Relaxed point defects in AsP2B3 (Cc)

Each is one defect in a periodic cell, named by the atoms that it adds and removes. Nearby atoms may have rearranged, and its site needn't be the most stable one. Unless it was free, the lattice is the bulk crystal's, which may come from another functional.

One P vacancy (As12B36P23, charge -3, atomic moments summing to 1 μB), loosely relaxed in r2SCAN+rVV10:
71
Lattice="0 -9.7808 0 6.5889 -4.8904 5.3257 -3.7588 0 10.644" pbc="T T T"
P 1.895 -2.421 2.646
P 1.892 -8.973 2.665
P -0.935 -7.316 2.658
As 1.88 -5.71 2.656
B 1.002 -10.592 3.346
B 3.74 -8.897 3.281
B 0.903 -4.001 3.269
B 3.716 -12.303 3.376
B 0.917 -7.405 3.356
B 3.833 -5.708 3.361
As 6.578 -13.89 5.329
P 3.781 -12.252 5.348
P 0.94 -10.593 5.317
P 6.583 -10.565 5.333
As 3.796 -8.947 5.328
P 0.954 -7.355 5.332
P -1.88 -5.714 5.333
P 3.798 -5.699 5.338
As 0.931 -4.054 5.317
P -1.881 -2.468 5.327
B 2.793 -10.659 5.925
B -0.028 -5.773 5.945
B 5.648 -12.16 6.011
B 0.067 -8.97 6.019
B 2.804 -7.265 6.012
B 5.569 -5.71 5.962
B 2.885 -4.088 6.012
B -0.033 -2.374 6.01
B 5.635 -9.09 6.079
As 5.652 -5.738 7.946
As 2.831 -10.61 7.978
P 0.001 -8.975 7.997
P 5.648 -8.975 7.972
P 2.826 -7.315 7.995
As -0.01 -5.709 7.993
P 2.837 -4.083 7.986
P -0.009 -2.422 7.99
B 4.692 -13.796 8.606
B 1.858 -8.892 8.605
B -0.984 -3.995 8.604
B 1.853 -12.297 8.671
B -0.881 -10.592 8.688
B 4.782 -10.595 8.7
B -0.987 -7.407 8.67
B 4.678 -7.411 8.679
B 1.953 -5.703 8.691
As 4.704 -13.839 10.645
As 1.91 -8.928 10.648
P -0.959 -7.349 10.64
P 1.864 -12.243 10.655
P -0.935 -10.606 10.669
P 1.899 -5.711 10.658
As -0.961 -4.022 10.662
B 0.913 -10.638 11.249
B 3.72 -12.159 11.349
B -1.815 -8.972 11.33
B 3.859 -8.978 11.347
B 0.887 -7.262 11.325
B -1.918 -5.762 11.251
B 3.75 -5.774 11.259
B 0.995 -4.093 11.327
B -1.69 -2.357 11.43
P 3.742 -12.208 13.319
As 0.933 -10.617 13.302
P 3.753 -8.954 13.317
P 0.951 -7.321 13.303
As 3.75 -5.741 13.318
P 0.938 -4.082 13.311
B 2.771 -7.412 13.813
B 2.789 -13.8 13.925
B 2.882 -10.583 14.006

One P vacancy (As12B36P23, charge -1), loosely relaxed in r2SCAN+rVV10:
71
Lattice="0 -9.7808 0 6.5889 -4.8904 5.3257 -3.7588 0 10.644" pbc="T T T"
As 1.773 -5.718 2.434
P 1.906 -8.97 2.648
P 1.898 -2.422 2.648
B 0.91 -4.01 3.232
B 1.013 -10.59 3.324
B 3.758 -8.911 3.296
B 0.906 -7.399 3.306
B 3.772 -5.703 3.282
B 3.752 -12.29 3.371
As 6.574 -13.788 5.336
P 3.745 -12.251 5.344
P 0.95 -10.59 5.291
As 3.747 -8.944 5.338
P 6.574 -7.391 5.345
P 0.926 -7.342 5.294
P 3.726 -5.701 5.289
As 0.929 -4.076 5.284
B 2.786 -10.662 5.94
B -0.04 -5.773 5.921
B 5.589 -5.78 5.928
B 0.074 -8.979 5.984
B 2.752 -7.255 6.008
B 2.855 -4.092 6.016
B -0.021 -2.369 5.982
B 5.5 -12.253 6.105
B 5.584 -8.846 6.113
P 5.625 -12.211 8.006
As 2.845 -10.608 7.988
P 0.056 -8.997 7.956
P 5.635 -8.955 8.003
P -2.758 -7.328 8.022
P 2.821 -7.311 7.993
As 0.024 -5.717 7.962
As 5.635 -5.719 7.986
P -2.749 -4.087 8.035
P 2.827 -4.084 7.996
P 0.046 -2.401 7.96
As -2.817 -0.834 8.028
B 4.665 -13.798 8.633
B 1.88 -8.911 8.609
B -0.899 -7.463 8.613
B -0.894 -3.957 8.553
B 1.875 -12.283 8.683
B -0.84 -10.592 8.684
B 4.774 -10.586 8.699
B 4.663 -7.396 8.707
B 1.953 -5.701 8.689
P -0.951 -7.355 10.564
As -0.949 -4.063 10.578
As 4.694 -13.854 10.675
P 1.881 -12.244 10.672
P -0.909 -10.592 10.679
P 4.694 -10.592 10.666
As 1.882 -8.955 10.666
P 4.694 -7.353 10.683
B -2.132 -5.773 10.707
P 1.885 -5.702 10.664
B 0.955 -10.663 11.349
B -1.812 -8.96 11.319
B 0.892 -7.262 11.329
B 3.731 -5.776 11.304
B 0.995 -4.086 11.342
B -1.908 -2.383 11.32
B 3.73 -12.156 11.368
B 3.827 -8.979 11.376
P 0.937 -7.319 13.307
P 0.944 -4.08 13.309
As 1.099 -10.614 13.474
B 2.802 -13.783 13.942
B 2.801 -7.424 14.017
B 3.332 -10.613 14.365

One P vacancy (As12B36P23, charge -2, atomic moments summing to 0.4 μB), loosely relaxed in r2SCAN+rVV10:
71
Lattice="0 -9.7808 0 6.5889 -4.8904 5.3257 -3.7588 0 10.644" pbc="T T T"
As 1.792 -5.719 2.464
P 1.889 -8.962 2.644
P 1.881 -2.43 2.648
B 0.898 -4.017 3.24
B 1.01 -10.59 3.323
B 3.729 -8.915 3.273
B 0.892 -7.395 3.315
B 3.78 -5.699 3.302
B 3.72 -12.288 3.351
As 6.568 -13.78 5.337
P 3.742 -12.247 5.331
P 0.944 -10.591 5.294
As 3.747 -8.951 5.323
P 6.57 -7.397 5.349
P 0.918 -7.347 5.293
P 3.733 -5.701 5.296
As 0.923 -4.074 5.285
B 2.78 -10.663 5.938
B -0.038 -5.773 5.922
B 5.59 -5.781 5.939
B 0.073 -8.983 5.988
B 2.753 -7.261 6.005
B 2.855 -4.088 6.014
B -0.024 -2.364 5.988
B 5.493 -12.236 6.102
B 5.584 -8.868 6.107
P 5.62 -12.203 8.009
As 2.843 -10.609 7.987
P 0.059 -9.013 7.952
P 5.629 -8.967 8.004
P -2.747 -7.315 8.046
P 2.818 -7.315 7.991
As 0.023 -5.719 7.966
As 5.631 -5.721 7.994
P 2.824 -4.081 7.995
P 0.048 -2.388 7.956
As -2.834 -0.834 8.024
P -2.739 -4.097 8.064
B 4.661 -13.792 8.637
B 1.879 -8.917 8.611
B -0.881 -7.477 8.608
B -0.878 -3.946 8.553
B 1.874 -12.279 8.684
B -0.858 -10.591 8.671
B 4.769 -10.585 8.706
B 4.657 -7.403 8.712
B 1.954 -5.7 8.687
B -3.041 -5.719 9.112
P -0.93 -7.366 10.558
B -2.05 -5.773 10.611
As -0.925 -4.05 10.579
As 4.684 -13.849 10.682
P 1.876 -12.236 10.675
P -0.932 -10.59 10.66
P 4.695 -10.591 10.675
As 1.879 -8.963 10.671
P 4.687 -7.36 10.693
P 1.884 -5.7 10.662
B 0.906 -10.666 11.317
B -1.813 -8.954 11.318
B 0.9 -7.265 11.331
B 3.725 -5.778 11.303
B 1.005 -4.078 11.347
B -1.912 -2.38 11.318
B 3.723 -12.144 11.387
B 3.823 -8.987 11.398
P 0.932 -7.324 13.311
P 0.938 -4.074 13.315
As 1.033 -10.616 13.405
B 2.796 -13.773 13.941
B 2.795 -7.43 14.019

One As vacancy (As11B36P24, charge -3, atomic moments summing to 1 μB), relaxed in r2SCAN+rVV10:
71
Lattice="0 -9.7808 0 6.5889 -4.8904 5.3257 -3.7588 0 10.644" pbc="T T T"
P 1.888 -8.97 2.619
As 1.883 -5.723 2.651
P -0.93 -4.078 2.652
P 1.88 -2.422 2.658
B 1.005 -10.584 3.341
B 3.712 -8.896 3.277
B 0.9 -7.411 3.332
B 0.921 -4.009 3.278
B 3.73 -12.305 3.352
B 3.833 -5.696 3.355
P 3.802 -12.25 5.328
P 0.939 -10.584 5.313
P 6.582 -10.637 5.33
As 3.782 -8.954 5.336
P 0.929 -7.361 5.309
P 6.581 -7.331 5.326
P 3.794 -5.702 5.323
As 0.958 -4.064 5.321
B 2.798 -10.673 5.92
B -0.028 -5.773 5.935
B 5.551 -12.065 6.044
B 0.068 -8.976 6.007
B 5.747 -8.982 6.007
B 2.783 -7.261 5.999
B 5.556 -5.877 5.959
B 2.909 -4.079 6.005
B -0.031 -2.373 6.012
P 5.648 -12.207 7.943
As 5.658 -5.697 7.942
As 2.831 -10.607 7.97
P 0.004 -8.972 7.984
P 2.828 -7.312 7.982
As -0.003 -5.724 7.988
P 2.836 -4.078 7.985
P -0.009 -2.42 7.993
B 4.685 -13.783 8.592
B 1.859 -8.899 8.595
B -0.977 -4.008 8.596
B 1.853 -12.302 8.677
B -0.879 -10.584 8.684
B 4.782 -10.588 8.677
B -0.977 -7.414 8.675
B 4.688 -7.392 8.677
B 1.956 -5.693 8.684
As 4.709 -13.846 10.642
P 4.709 -10.581 10.645
As 1.868 -8.953 10.649
As -0.953 -4.066 10.642
P 1.899 -12.259 10.652
P -0.947 -10.553 10.669
P -0.965 -7.398 10.658
P 4.704 -7.356 10.654
P 1.902 -5.688 10.656
B 0.908 -10.683 11.246
B -1.912 -5.79 11.245
B 3.746 -12.155 11.337
B 3.822 -8.97 11.344
B 0.897 -7.248 11.318
B 3.75 -5.77 11.279
B 1.003 -4.08 11.345
B -1.914 -2.367 11.323
B -1.665 -8.981 11.384
P 3.75 -12.226 13.326
As 0.936 -10.607 13.3
P 3.755 -8.972 13.315
P 0.933 -7.317 13.302
As 3.75 -5.689 13.345
P 0.97 -4.08 13.325
B 2.793 -13.779 13.821
B 2.889 -10.597 14.003
B 2.787 -7.401 13.998

One As vacancy (As11B36P24, charge -1, atomic moments summing to 0.9 μB), relaxed in r2SCAN+rVV10:
71
Lattice="0 -9.7808 0 6.5889 -4.8904 5.3257 -3.7588 0 10.644" pbc="T T T"
P 0 -5.737 0.002
P 1.885 -8.972 2.649
As -0.927 -0.799 2.627
As 1.881 -5.722 2.655
P -0.932 -4.077 2.656
P 1.88 -2.426 2.661
B 1.007 -10.588 3.347
B 3.734 -8.902 3.283
B 0.904 -7.409 3.337
B 3.829 -5.699 3.347
B 0.915 -4.009 3.274
B 3.735 -12.302 3.35
P 3.778 -12.244 5.328
P 0.936 -10.586 5.318
As 3.77 -8.954 5.327
P 0.939 -7.355 5.315
P -1.88 -5.695 5.329
P 3.794 -5.678 5.313
As 0.947 -4.063 5.319
B 2.784 -10.664 5.93
B -0.026 -5.773 5.935
B 0.062 -8.968 6.01
B 5.721 -8.97 6.01
B 2.797 -7.259 6.002
B 5.587 -5.841 5.951
B 2.897 -4.075 6.011
B -0.032 -2.376 6.009
B 5.538 -12.044 6.062
P 5.644 -12.201 7.969
As 2.828 -10.607 7.977
P 0.007 -8.971 7.983
P 2.827 -7.309 7.98
As -0.004 -5.724 7.984
P 2.831 -4.078 7.984
P -0.007 -2.424 7.987
B 4.681 -13.781 8.594
B 1.86 -8.897 8.595
B -0.973 -4.011 8.594
B 1.854 -12.296 8.672
B -0.877 -10.588 8.68
B 4.773 -10.582 8.685
B -0.977 -7.414 8.671
B 4.684 -7.396 8.669
B 1.949 -5.698 8.677
As 4.704 -13.844 10.64
As 1.882 -8.956 10.642
P -0.966 -7.381 10.647
P 4.706 -7.357 10.647
As -0.948 -4.071 10.639
P -3.752 -2.436 10.63
P 1.889 -12.253 10.651
P -0.936 -10.584 10.654
P 1.89 -5.702 10.651
B 3.741 -12.157 11.338
B 0.922 -10.675 11.257
B 3.829 -8.968 11.344
B 0.906 -7.268 11.326
B -1.911 -5.787 11.255
B 3.742 -5.775 11.266
B 1 -4.085 11.333
B -1.908 -2.376 11.327
B -1.673 -8.991 11.39
P 3.751 -12.229 13.33
As 0.946 -10.613 13.307
P 3.765 -8.976 13.315
P 0.939 -7.317 13.306
As 3.76 -5.707 13.325
P 0.959 -4.083 13.314
B 2.788 -13.802 13.807
B 2.893 -10.602 14.005
B 2.795 -7.404 13.99

One As vacancy (As11B36P24, charge -2, atomic moments summing to 1.4 μB), relaxed in r2SCAN+rVV10:
71
Lattice="0 -9.7808 0 6.5889 -4.8904 5.3257 -3.7588 0 10.644" pbc="T T T"
P 1.88 -8.969 2.635
As 1.886 -5.722 2.654
P -0.928 -4.078 2.652
P 1.883 -2.42 2.658
B 1.002 -10.585 3.342
B 3.725 -8.896 3.281
B 0.902 -7.409 3.336
B 0.919 -4.008 3.272
B 3.735 -12.3 3.351
B 3.833 -5.695 3.356
P 3.798 -12.252 5.33
P 0.939 -10.586 5.315
P 6.584 -10.637 5.33
As 3.776 -8.954 5.328
P 0.929 -7.362 5.314
P 6.577 -7.331 5.325
P -1.877 -5.692 5.32
P 3.797 -5.699 5.326
As 0.954 -4.063 5.318
B 2.793 -10.673 5.924
B -0.026 -5.772 5.933
B 5.558 -12.071 6.044
B 0.055 -8.974 6.008
B 5.743 -8.98 6.001
B 2.783 -7.259 5.998
B 5.565 -5.866 5.955
B 2.905 -4.081 6.011
B -0.03 -2.376 6.009
P 5.648 -12.209 7.948
As 5.656 -5.7 7.939
As 2.833 -10.609 7.974
P 0.003 -8.97 7.984
P 2.829 -7.31 7.981
As -0.002 -5.721 7.983
P 2.836 -4.078 7.983
P -0.007 -2.421 7.989
B 4.687 -13.785 8.59
B 1.86 -8.898 8.595
B -0.976 -4.008 8.595
B 1.854 -12.298 8.673
B -0.879 -10.587 8.682
B 4.785 -10.59 8.678
B -0.978 -7.408 8.671
B 4.689 -7.394 8.676
B 1.952 -5.698 8.681
As 4.7 -13.846 10.64
As 1.878 -8.954 10.645
P -0.967 -7.381 10.649
As -0.949 -4.067 10.641
P 1.89 -12.252 10.654
P -0.948 -10.571 10.656
P 4.703 -7.359 10.653
P 1.893 -5.697 10.656
B -1.913 -5.785 11.249
B 3.744 -12.151 11.338
B 0.914 -10.675 11.252
B 3.828 -8.97 11.345
B 0.902 -7.26 11.325
B 3.742 -5.777 11.277
B 1 -4.083 11.344
B -1.915 -2.37 11.322
B -1.695 -8.978 11.375
P 3.75 -12.226 13.325
As 0.944 -10.609 13.304
P 3.76 -8.971 13.316
P 0.938 -7.313 13.308
As 3.749 -5.689 13.341
P 0.974 -4.078 13.328
B 2.797 -13.78 13.835
B 2.894 -10.599 14.006
B 2.795 -7.399 13.999

One B vacancy (As12B35P24, charge -3), loosely relaxed in r2SCAN+rVV10:
71
Lattice="0 -9.7808 0 6.5889 -4.8904 5.3257 -3.7588 0 10.644" pbc="T T T"
As 0.006 -8.947 0.008
P 0.027 -5.702 0.034
P 0.004 -2.474 0.012
As 1.889 -5.726 2.514
P 1.888 -8.963 2.657
P -0.931 -7.314 2.658
P -0.922 -4.082 2.658
P 1.881 -2.435 2.652
As -0.932 -0.829 2.659
B 3.733 -12.296 3.348
B 3.736 -8.896 3.276
B 0.932 -4.031 3.274
B 1.025 -10.595 3.351
B 0.925 -7.388 3.351
B 3.804 -5.696 3.366
P 3.761 -12.257 5.331
P 0.954 -10.595 5.316
As 3.764 -8.941 5.327
P 0.936 -7.355 5.314
P -1.864 -5.7 5.331
P 3.768 -5.701 5.319
As 0.938 -4.067 5.306
P -1.879 -2.469 5.328
B 2.801 -10.664 5.937
B -0.023 -5.776 5.942
B 5.619 -5.777 5.94
B 5.602 -12.141 6.002
B 0.079 -8.982 6.011
B 5.701 -8.989 6.005
B 2.775 -7.258 6.008
B 2.876 -4.088 6.013
B -0.02 -2.373 6.014
As 2.83 -10.608 7.985
P 0.006 -8.973 7.979
P -2.814 -7.308 7.999
P 2.818 -7.312 7.985
As -0.01 -5.717 7.994
P -2.804 -4.087 8
P 2.827 -4.082 7.987
P -0.007 -2.429 7.988
B 4.68 -13.786 8.599
B 1.856 -8.9 8.603
B -0.956 -3.991 8.625
B 1.853 -12.294 8.674
B -0.875 -10.591 8.681
B 4.783 -10.591 8.681
B -0.955 -7.43 8.689
B 4.677 -7.411 8.672
B 1.942 -5.7 8.683
As 4.709 -13.845 10.647
P 1.885 -12.249 10.656
P -0.947 -10.601 10.652
As 1.891 -8.95 10.655
P -0.951 -7.347 10.656
P 1.874 -5.696 10.656
As -0.98 -4.139 10.686
B 3.74 -12.148 11.341
B 0.91 -10.664 11.25
B -1.785 -8.979 11.323
B 3.846 -8.982 11.348
B 0.899 -7.282 11.322
B 3.733 -5.775 11.26
B 1 -4.06 11.328
B -1.887 -2.385 11.314
As 0.958 -10.607 13.302
P 0.935 -7.305 13.309
As 3.762 -5.717 13.31
P 0.946 -4.084 13.308
B 2.796 -13.781 13.928
B 2.886 -10.59 14.034
B 2.792 -7.411 13.998

One B vacancy (As12B35P24, charge -2, atomic moments summing to 0.6 μB), relaxed in r2SCAN+rVV10:
71
Lattice="0 -9.7808 0 6.5889 -4.8904 5.3257 -3.7588 0 10.644" pbc="T T T"
As -0.001 -8.935 0.004
P 0.007 -5.672 0.039
P -0.005 -2.467 0.012
As 1.885 -5.78 2.537
P 1.886 -8.975 2.667
P -0.938 -7.317 2.662
P -0.93 -4.083 2.657
P 1.881 -2.449 2.653
As -0.936 -0.828 2.659
B 3.733 -12.301 3.347
B 3.737 -8.901 3.277
B 0.93 -4.051 3.251
B 1.019 -10.604 3.35
B 0.913 -7.41 3.365
B 3.808 -5.707 3.36
P 3.756 -12.254 5.329
P 0.95 -10.593 5.318
As 3.751 -8.939 5.326
P 0.933 -7.359 5.324
P -1.868 -5.7 5.33
P 3.767 -5.703 5.321
As 0.94 -4.075 5.296
P -1.879 -2.466 5.325
B 2.797 -10.663 5.936
B -0.024 -5.778 5.937
B 5.62 -5.768 5.939
B 5.603 -12.133 6.009
B 0.071 -8.976 6.022
B 5.681 -8.973 6.007
B 2.774 -7.258 6.01
B 2.877 -4.089 6.011
B -0.02 -2.373 6.001
As 2.829 -10.607 7.983
P 0.005 -8.965 7.995
P -2.822 -7.301 8.006
P 2.82 -7.313 7.986
As -0.003 -5.708 7.984
P -2.806 -4.082 7.995
P 2.826 -4.081 7.986
P 0.002 -2.419 7.973
B 4.678 -13.788 8.6
B 1.858 -8.899 8.603
B -0.953 -3.982 8.599
B 1.854 -12.292 8.672
B -0.876 -10.587 8.676
B 4.779 -10.592 8.681
B -0.964 -7.398 8.7
B 4.679 -7.409 8.672
B 1.946 -5.7 8.681
As 4.708 -13.842 10.649
P -0.935 -10.598 10.643
As 1.903 -8.963 10.649
As -0.965 -4.129 10.634
P 1.883 -12.25 10.654
P -0.895 -7.356 10.679
P 1.889 -5.699 10.654
B 3.74 -12.15 11.345
B 0.913 -10.666 11.254
B -1.803 -8.959 11.338
B 3.847 -8.979 11.346
B 0.937 -7.286 11.336
B 3.741 -5.773 11.262
B 0.999 -4.075 11.328
B -1.9 -2.395 11.319
As 0.954 -10.61 13.305
P 0.948 -7.313 13.317
As 3.762 -5.714 13.31
P 0.942 -4.09 13.307
B 2.795 -13.781 13.926
B 2.887 -10.581 14.036
B 2.8 -7.407 14.002

One interstitial P atom (As12B36P25, charge +1), loosely relaxed in r2SCAN+rVV10:
73
Lattice="0 -9.7808 0 6.5889 -4.8904 5.3257 -3.7588 0 10.644" pbc="T T T"
P 1.19 -8.272 1.2
As 1.879 -5.716 2.677
P -0.943 -4.07 2.671
P 1.866 -2.409 2.664
P 1.806 -9.009 3.036
B 3.71 -12.278 3.35
B 3.73 -8.896 3.283
B 0.913 -3.996 3.259
B 0.943 -10.657 3.446
B 3.818 -5.689 3.363
B 0.863 -7.348 3.505
As 6.2 -13.902 5.238
P 3.659 -12.2 5.328
P 6.576 -10.607 5.328
As -1.869 -8.936 5.334
As 3.753 -8.944 5.343
P 6.571 -7.357 5.329
P -1.877 -5.683 5.344
P 3.696 -5.721 5.338
As 0.931 -4.046 5.303
P -1.882 -2.458 5.34
P 0.894 -10.6 5.384
P 0.895 -7.309 5.427
B 5.47 -12.107 6.01
B 2.738 -10.632 5.952
B 0.051 -8.956 6.027
B 5.717 -8.978 6.026
B 2.75 -7.266 6.036
B 5.516 -5.859 5.968
B -0.04 -5.715 5.954
B 2.858 -4.069 6.016
B -0.043 -2.391 6.027
P 5.597 -12.184 8.022
As 2.81 -10.594 7.995
P 0.015 -8.958 7.966
P -2.814 -7.292 7.995
P 2.815 -7.304 8.004
As 5.612 -5.72 8.008
As 0.013 -5.638 7.959
P -2.824 -4.069 7.998
P 2.825 -4.065 7.986
P 0.001 -2.438 7.978
As -2.816 -0.827 7.986
B 4.663 -13.779 8.614
B -0.848 -10.602 8.614
B 1.853 -8.886 8.605
B -0.918 -7.344 8.552
B -0.984 -3.979 8.626
B 1.853 -12.289 8.676
B 4.748 -10.566 8.699
B 4.661 -7.404 8.693
B 1.957 -5.677 8.681
P -0.678 -7.202 10.465
P -0.806 -10.679 10.558
As 1.928 -8.945 10.645
P 1.923 -12.252 10.654
P 1.954 -5.65 10.652
As -0.954 -4.032 10.661
B -1.214 -8.924 10.892
B 3.757 -12.153 11.347
B 0.996 -10.677 11.258
B 1.048 -7.214 11.325
B -1.896 -5.836 11.262
B 3.777 -5.743 11.27
B 1.012 -4.062 11.334
B -1.927 -2.325 11.34
B 3.846 -8.961 11.355
As 0.935 -10.606 13.302
P 0.93 -7.296 13.302
P 0.93 -4.064 13.295
B 2.798 -13.784 13.89
B 2.882 -10.578 14.009
B 2.782 -7.4 13.999

One interstitial P atom (As12B36P25, charge -1), loosely relaxed in r2SCAN+rVV10:
73
Lattice="0 -9.7808 0 6.5889 -4.8904 5.3257 -3.7588 0 10.644" pbc="T T T"
As 1.864 -5.709 2.619
P 1.905 -8.963 2.669
P 1.896 -2.415 2.672
P -0.972 -4.026 2.752
B 1.013 -10.582 3.348
B 3.754 -8.883 3.309
B 0.9 -7.405 3.345
B 0.906 -3.995 3.27
B 3.748 -12.298 3.385
B 3.817 -5.695 3.353
As 6.579 -13.757 5.34
P 0.931 -10.581 5.321
P 0.9 -7.323 5.329
P 3.748 -5.692 5.329
As 0.895 -4.082 5.317
P 3.641 -12.31 5.375
As 3.642 -8.853 5.363
P 6.572 -7.376 5.353
P 5.575 -10.546 5.504
B -0.068 -5.768 5.931
B 5.627 -5.766 5.92
B 2.756 -10.654 5.957
B 0.061 -8.967 6.007
B 2.705 -7.191 6.032
B 2.8 -4.127 6.031
B -0.037 -2.364 6.002
B 5.372 -12.283 6.232
B 5.529 -8.807 6.184
P -2.751 -7.363 7.837
P -2.745 -4.015 7.897
As 2.831 -10.603 7.997
P 0.037 -8.975 7.98
P 2.812 -7.289 8.004
As 0.014 -5.709 7.979
As 5.656 -5.718 7.956
P 2.818 -4.095 8.003
P 0.022 -2.405 7.977
As -2.828 -0.822 8.029
P 5.596 -12.251 8.109
B 4.665 -13.845 8.641
B 1.876 -8.896 8.609
B -0.919 -7.417 8.647
B -0.926 -3.978 8.584
B 1.863 -12.29 8.679
B -0.862 -10.582 8.688
B 4.77 -10.58 8.715
B 4.666 -7.351 8.713
B 1.946 -5.695 8.709
P -3.007 -6.189 10.107
As 4.709 -13.897 10.642
As -0.845 -3.996 10.637
P 1.915 -12.239 10.652
P -0.919 -10.578 10.665
P 4.705 -10.59 10.65
As 1.934 -8.972 10.655
P -0.797 -7.382 10.656
P 4.704 -7.314 10.652
P 1.908 -5.7 10.68
B 3.775 -12.202 11.243
B -1.613 -5.739 11.239
B 0.938 -10.663 11.294
B -1.789 -8.941 11.345
B 3.876 -8.939 11.291
B 3.737 -5.773 11.316
B -1.903 -2.37 11.342
B 1.007 -7.306 11.352
B 1.064 -4.052 11.352
P 0.959 -7.316 13.323
P 0.956 -4.071 13.323
As 1.024 -10.601 13.379
B 3.109 -10.577 13.68
B 2.806 -13.758 13.924
B 2.806 -7.422 14.015

One interstitial P atom (As12B36P25, charge +2, atomic moments summing to 0.5 μB), loosely relaxed in r2SCAN+rVV10:
73
Lattice="0 -9.7808 0 6.5889 -4.8904 5.3257 -3.7588 0 10.644" pbc="T T T"
P 0.681 -6.858 1.541
P 1.923 -9.036 2.676
P -0.929 -4.101 2.653
P 1.882 -2.404 2.659
As -0.936 -0.847 2.661
As 2.022 -5.536 2.784
B 3.735 -12.294 3.333
B 3.759 -8.904 3.281
B 0.902 -3.943 3.303
B 1.007 -10.605 3.369
B 0.932 -7.487 3.397
B 3.945 -5.691 3.393
P 3.703 -12.25 5.304
P 0.943 -10.592 5.327
As 3.749 -8.95 5.317
P -1.883 -5.697 5.339
As 0.93 -4.051 5.344
P -1.877 -2.469 5.314
P 0.936 -7.348 5.365
P 3.779 -5.702 5.352
B 2.789 -10.657 5.939
B -0.034 -5.765 5.935
B 5.619 -5.796 5.947
B 5.558 -12.21 5.963
B 0.062 -8.979 6.008
B 5.694 -8.938 6.007
B 2.795 -7.264 6.015
B 2.88 -4.089 6.022
B -0.037 -2.369 6.016
As 2.799 -10.608 7.982
P 0.008 -8.979 7.974
P -2.806 -7.318 7.969
P 2.824 -7.323 7.987
As 0.002 -5.722 7.978
P -2.803 -4.062 7.962
P 2.797 -4.1 7.991
P -0.003 -2.425 7.985
As -2.811 -0.835 7.966
P 5.465 -12.245 8.089
B 4.621 -13.866 8.633
B 1.852 -8.899 8.594
B -0.953 -7.412 8.632
B -0.965 -4.011 8.586
B 1.846 -12.303 8.67
B -0.874 -10.596 8.667
B 4.73 -10.577 8.702
B 4.682 -7.419 8.667
B 1.938 -5.716 8.673
P 1.892 -12.251 10.642
P -0.925 -10.606 10.631
As 1.898 -8.964 10.636
P -0.868 -7.389 10.595
P 1.899 -5.707 10.64
As -0.911 -4.008 10.627
As 4.7 -13.858 10.668
B 0.921 -10.672 11.241
B -1.827 -5.773 11.183
B 3.741 -12.161 11.328
B -1.803 -8.98 11.326
B 3.841 -8.967 11.328
B 0.947 -7.275 11.326
B 3.742 -5.785 11.255
B 1.026 -4.086 11.334
B -1.917 -2.364 11.33
As 0.941 -10.611 13.278
P 0.964 -7.325 13.301
P 0.984 -4.062 13.3
B 2.823 -13.787 13.888
B 2.902 -10.579 13.917
B 2.807 -7.406 13.988
P 2.761 -10.478 15.839
As 2.826 -13.912 15.917
P 2.828 -7.35 15.961

One interstitial As atom (As13B36P24, charge +1), loosely relaxed in r2SCAN+rVV10:
73
Lattice="0 -9.7808 0 6.5889 -4.8904 5.3257 -3.7588 0 10.644" pbc="T T T"
As 1.186 -8.27 1.175
As 1.876 -5.715 2.679
P -0.941 -4.07 2.676
P 1.864 -2.407 2.666
P 1.83 -9.019 3.097
B 3.707 -12.278 3.348
B 3.745 -8.897 3.302
B 0.915 -3.996 3.263
B 3.814 -5.689 3.363
B 0.944 -10.661 3.456
B 0.86 -7.349 3.52
As 6.13 -13.917 5.19
P 3.649 -12.196 5.328
P 6.573 -10.601 5.327
As -1.866 -8.935 5.338
P 6.57 -7.355 5.331
P -1.877 -5.682 5.348
P 3.683 -5.728 5.34
As 0.93 -4.046 5.305
P -1.881 -2.458 5.34
P 0.888 -10.603 5.391
As 3.76 -8.944 5.358
P 0.89 -7.308 5.436
B 5.453 -12.103 6.006
B 2.731 -10.63 5.956
B 0.049 -8.957 6.028
B 5.721 -8.975 6.035
B 2.741 -7.269 6.04
B 5.501 -5.868 5.966
B -0.041 -5.712 5.957
B 2.855 -4.069 6.019
B -0.044 -2.395 6.03
P 5.59 -12.18 8.028
As 2.807 -10.594 7.998
P 0.014 -8.96 7.964
P -2.817 -7.292 7.995
P 2.814 -7.304 8.007
As 5.614 -5.717 8.007
As 0.012 -5.635 7.96
P 2.825 -4.064 7.989
P 0 -2.442 7.975
As -2.817 -0.829 7.984
B -0.918 -7.344 8.545
B 4.662 -13.778 8.618
B -0.846 -10.607 8.606
B 1.851 -8.886 8.608
B -0.988 -3.977 8.625
B 1.852 -12.29 8.678
B 4.744 -10.563 8.704
B 4.662 -7.403 8.694
B 1.957 -5.676 8.683
P -0.789 -10.693 10.546
P -0.65 -7.186 10.453
As 1.933 -8.947 10.648
P 1.928 -12.255 10.656
P 1.96 -5.647 10.653
As -0.957 -4.025 10.656
B -1.125 -8.93 10.827
B 3.76 -12.154 11.348
B 1.006 -10.682 11.259
B 1.064 -7.21 11.33
B -1.892 -5.823 11.257
B 3.781 -5.742 11.27
B 1.006 -4.062 11.326
B -1.93 -2.317 11.342
B 3.848 -8.96 11.355
As 0.936 -10.608 13.304
P 3.762 -8.958 13.323
P 0.93 -7.295 13.306
P 0.921 -4.065 13.281
B 2.785 -13.786 13.868
B 2.881 -10.578 14.008
B 2.781 -7.399 14
